Relaxed crystal structures

MgHf2N3 (Pnma), relaxed in r2SCAN+rVV10:
{"group": "Pnma", "cell": {"a": 6.322, "b": 4.462, "c": 9.469}, "sites": [["Mg", "4c", 0.1205, 0.25, 0.0809], ["Hf", "4c", 0.1231, 0.25, 0.7534], ["Hf", "4c", 0.1284, 0.25, 0.4169], ["N", "4c", 0.3703, 0.25, 0.5861], ["N", "4c", 0.3737, 0.25, 0.9176], ["N", "4c", 0.3777, 0.25, 0.2502]]}

HfZr2N2H (P-3m1), relaxed in r2SCAN+rVV10:
{"group": "P-3m1", "cell": {"a": 3.192, "c": 8.034}, "sites": [["Hf", "1a", 0, 0, 0], ["Zr", "2d", "1/3", "2/3", 0.3306], ["N", "2d", "1/3", "2/3", 0.845], ["H", "1b", 0, 0, 0.5]]}

Hf3N2 (R-3m), relaxed in r2SCAN+rVV10:
{"group": "R-3m", "cell": {"a": 3.201, "c": 23.257}, "sites": [["Hf", "3a", 0, 0, 0], ["Hf", "6c", 0, 0, 0.2204], ["N", "6c", 0, 0, 0.388]]}

Hf (P63/mmc), relaxed in r2SCAN+rVV10:
{"group": "P6_3/mmc", "cell": {"a": 3.185, "c": 5.028}, "sites": [["Hf", "2c", "1/3", "2/3", 0.25]]}

Hf4N3 (R3m), relaxed in r2SCAN+rVV10:
{"group": "R3m", "cell": {"a": 3.175, "c": 31.594}, "sites": [["Hf", "3a", 0, 0, 0], ["Hf", "3a", 0, 0, 0.165], ["Hf", "3a", 0, 0, 0.4154], ["Hf", "3a", 0, 0, 0.5842], ["N", "3a", 0, 0, 0.2897], ["N", "3a", 0, 0, 0.7887], ["N", "3a", 0, 0, 0.8763]]}

Hf2N (P42/mnm), relaxed in r2SCAN+rVV10:
{"group": "P4_2/mnm", "cell": {"a": 5.31, "c": 3.242}, "sites": [["Hf", "4f", 0.2953, 0.2953, 0], ["N", "2a", 0, 0, 0]]}

Hf2Ti2N3 (C2/m), relaxed in r2SCAN+rVV10:
{"group": "C2/m", "cell": {"a": 10.529, "b": 3.13, "c": 5.257, "beta": 105.53}, "sites": [["Hf", "4i", 0.3843, 0, 0.1547], ["Ti", "4i", 0.1425, 0, 0.3561], ["N", "2a", 0, 0, 0], ["N", "4i", 0.2479, 0, 0.7532]]}

HfTiN2 (P4/mmm), relaxed in r2SCAN+rVV10:
{"group": "P4/mmm", "cell": {"a": 3.11, "c": 4.385}, "sites": [["Hf", "1a", 0, 0, 0], ["Ti", "1d", 0.5, 0.5, 0.5], ["N", "1b", 0, 0, 0.5], ["N", "1c", 0.5, 0.5, 0]]}

HfTiCN (R3m), relaxed in r2SCAN+rVV10:
{"group": "R3m", "cell": {"a": 3.14, "c": 15.331}, "sites": [["Hf", "3a", 0, 0, 0], ["Ti", "3a", 0, 0, 0.4979], ["C", "3a", 0, 0, 0.7536], ["N", "3a", 0, 0, 0.2465]]}

Hf2CN (R-3m), relaxed in r2SCAN+rVV10:
{"group": "R-3m", "cell": {"a": 3.235, "c": 15.86}, "sites": [["Hf", "6c", 0, 0, 0.2513], ["C", "3a", 0, 0, 0], ["N", "3b", 0, 0, 0.5]]}

HfZrCN (R3m), relaxed in r2SCAN+rVV10:
{"group": "R3m", "cell": {"a": 3.258, "c": 15.98}, "sites": [["Hf", "3a", 0, 0, 0], ["Zr", "3a", 0, 0, 0.4979], ["C", "3a", 0, 0, 0.7473], ["N", "3a", 0, 0, 0.2507]]}

Hf4CN3 (R-3m), relaxed in r2SCAN+rVV10:
{"group": "R-3m", "cell": {"a": 3.216, "c": 31.498}, "sites": [["Hf", "6c", 0, 0, 0.1259], ["Hf", "6c", 0, 0, 0.3743], ["C", "3a", 0, 0, 0], ["N", "3b", 0, 0, 0.5], ["N", "6c", 0, 0, 0.2484]]}

HfZrN2 (R-3m), relaxed in r2SCAN+rVV10:
{"group": "R-3m", "cell": {"a": 3.21, "c": 15.818}, "sites": [["Hf", "3a", 0, 0, 0], ["Zr", "3b", 0, 0, 0.5], ["N", "6c", 0, 0, 0.2537]]}

HfZr2N2 (P-3m1), relaxed in r2SCAN+rVV10:
{"group": "P-3m1", "cell": {"a": 3.192, "c": 8.03}, "sites": [["Hf", "1a", 0, 0, 0], ["Zr", "2d", "1/3", "2/3", 0.334], ["N", "2d", "1/3", "2/3", 0.8451]]}
